Relaxed surfaces of Cd2SeZnTe2 (P3m1)

Miller indices refer to the conventional cell with roughly a = 4.4 Å, c = 10.8 Å. A slab's termination, or an adsorbate's site, needn't be the most stable one. Unless it was free, the lattice is the bulk crystal's, which may come from another functional.

A (11-20) slab (10 Cd, 5 Se, 10 Te and 5 Zn atoms), relaxed in r2SCAN+rVV10:
30
Lattice="7.623 0 0 0 10.8217 0 0 0 23.1823" pbc="T T F"
Te 0.079 7.967 6.737
Se 2.536 0.826 7.139
Te 5.079 4.02 7.1
Cd 5.404 6.716 7.591
Zn 2.786 3.08 7.829
Cd 0.272 10.53 7.76
Cd 1.117 7.038 9.175
Te 3.73 8.049 9.33
Cd 3.717 0.053 9.359
Se 6.264 0.857 9.444
Zn 6.229 3.317 9.353
Te 1.129 4.214 9.449
Cd 7.562 0.009 11.591
Se 2.47 0.883 11.591
Zn 2.445 3.346 11.591
Te 4.994 4.136 11.591
Cd 4.971 6.961 11.591
Te 7.587 8.004 11.591
Se 6.264 0.857 13.738
Te 1.129 4.214 13.733
Cd 3.717 0.053 13.823
Zn 6.229 3.317 13.83
Te 3.73 8.049 13.853
Cd 1.117 7.038 14.007
Zn 2.786 3.08 15.353
Cd 0.272 10.53 15.422
Cd 5.404 6.716 15.591
Se 2.536 0.826 16.043
Te 5.079 4.02 16.082
Te 0.079 7.967 16.445

A (01-14) slab (10 Cd, 5 Se, 10 Te and 5 Zn atoms), relaxed in r2SCAN+rVV10 with the first 6 atoms held:
30
Lattice="4.4012 0 0 0 18.6963 0 0 0 23.5473" pbc="T T F"
Cd 0 6.209 11.602
Te 2.201 1.473 11.689
Se 2.201 7.722 11.665
Zn 0 12.244 11.879
Te 2.201 13.756 11.945
Cd 0 18.486 11.866
Te 2.201 13.91 6.941
Se 2.201 1.668 7.16
Te 2.201 7.775 7.394
Cd 0 12.55 7.823
Cd 0 0.464 7.86
Zn 0 6.567 8.048
Cd 2.201 3.116 9.337
Cd 2.201 15.182 9.445
Se 0 4.637 9.468
Te 0 16.938 9.516
Zn 2.201 9.13 9.646
Te 0 10.627 9.785
Se 0 10.745 13.801
Cd 2.201 9.228 13.904
Te 0 4.641 13.961
Cd 2.201 2.89 14.136
Te 0 16.768 14.1
Zn 2.201 15.254 14.175
Cd 0 12.717 15.496
Zn 0 0.114 15.686
Cd 0 6.743 15.73
Se 2.201 13.908 16.188
Te 2.201 1.279 16.427
Te 2.201 8.173 16.507

A (01-13) slab (10 Cd, 5 Se, 10 Te and 5 Zn atoms), relaxed in r2SCAN+rVV10 with the first 10 atoms held:
30
Lattice="4.4012 0 0 -2.2006 15.7435 0 0 0 26.6344" pbc="T T F"
Cd 2.201 2.759 11.31
Se 0 4.249 11.585
Zn 2.201 8.697 12.43
Te 0 10.184 12.707
Cd 2.201 14.878 13.292
Te 2.201 0.827 13.352
Cd 0 5.528 13.93
Se 2.201 7.017 14.204
Zn 0 11.465 15.05
Te 2.201 12.952 15.327
Te 0 4.95 7.341
Te 0 10.991 7.716
Zn 2.201 3.705 7.822
Cd 2.201 9.528 8.424
Se 2.201 1.527 8.866
Cd 0 0.204 9.435
Zn 0 5.925 9.812
Te 2.201 7.377 10.13
Cd 0 11.826 10.402
Te 2.201 13.592 10.744
Te 0 3.575 15.956
Cd 2.201 1.787 16.092
Cd 2.201 8.198 16.665
Se 0 9.696 16.697
Zn 2.201 14.256 17.776
Cd 0 5.402 18.012
Te 0 15.679 18.082
Cd 0 11.475 18.648
Te 2.201 6.694 19.015
Se 2.201 12.491 19.492

A (10-10) slab (16 Cd, 8 Se, 16 Te and 8 Zn atoms), relaxed in r2SCAN+rVV10 with the first 20 atoms held:
48
Lattice="8.8023 0 0 0 10.8217 0 0 0 29.626" pbc="T T F"
Te 0 7.997 12.272
Te 4.401 7.997 12.272
Cd 0 10.809 12.272
Cd 4.401 10.809 12.272
Se 2.201 0.812 13.543
Se 6.602 0.812 13.543
Zn 2.201 3.255 13.543
Zn 6.602 3.255 13.543
Te 0 4.076 14.813
Te 4.401 4.076 14.813
Cd 0 6.878 14.813
Cd 4.401 6.878 14.813
Te 2.201 7.997 16.084
Te 6.602 7.997 16.084
Cd 2.201 10.809 16.084
Cd 6.602 10.809 16.084
Se 0 0.812 17.354
Se 4.401 0.812 17.354
Zn 0 3.255 17.354
Zn 4.401 3.255 17.354
Te 0 4.006 7.09
Cd 0 6.626 7.754
Te 2.457 7.876 8.124
Te 6.345 7.876 8.124
Cd 2.111 10.377 9.078
Cd 6.691 10.377 9.078
Zn 0 3.405 9.508
Se 4.401 0.839 9.722
Se 0 0.893 9.796
Zn 4.401 3.151 10.396
Cd 2.22 7.03 10.783
Cd 6.583 7.03 10.783
Te 2.131 4.17 11.051
Te 6.671 4.17 11.051
Te 2.197 4.205 18.549
Te 6.605 4.205 18.549
Cd 1.952 7.087 18.708
Cd 6.85 7.087 18.708
Te 4.401 8.14 19.736
Cd 0 10.669 19.863
Cd 4.401 0.17 20.014
Te 0 7.885 20.462
Zn 2.653 2.921 20.745
Zn 6.149 2.921 20.745
Se 2.135 0.708 21.218
Se 6.668 0.708 21.218
Cd 4.401 6.198 21.493
Te 4.401 3.782 22.532
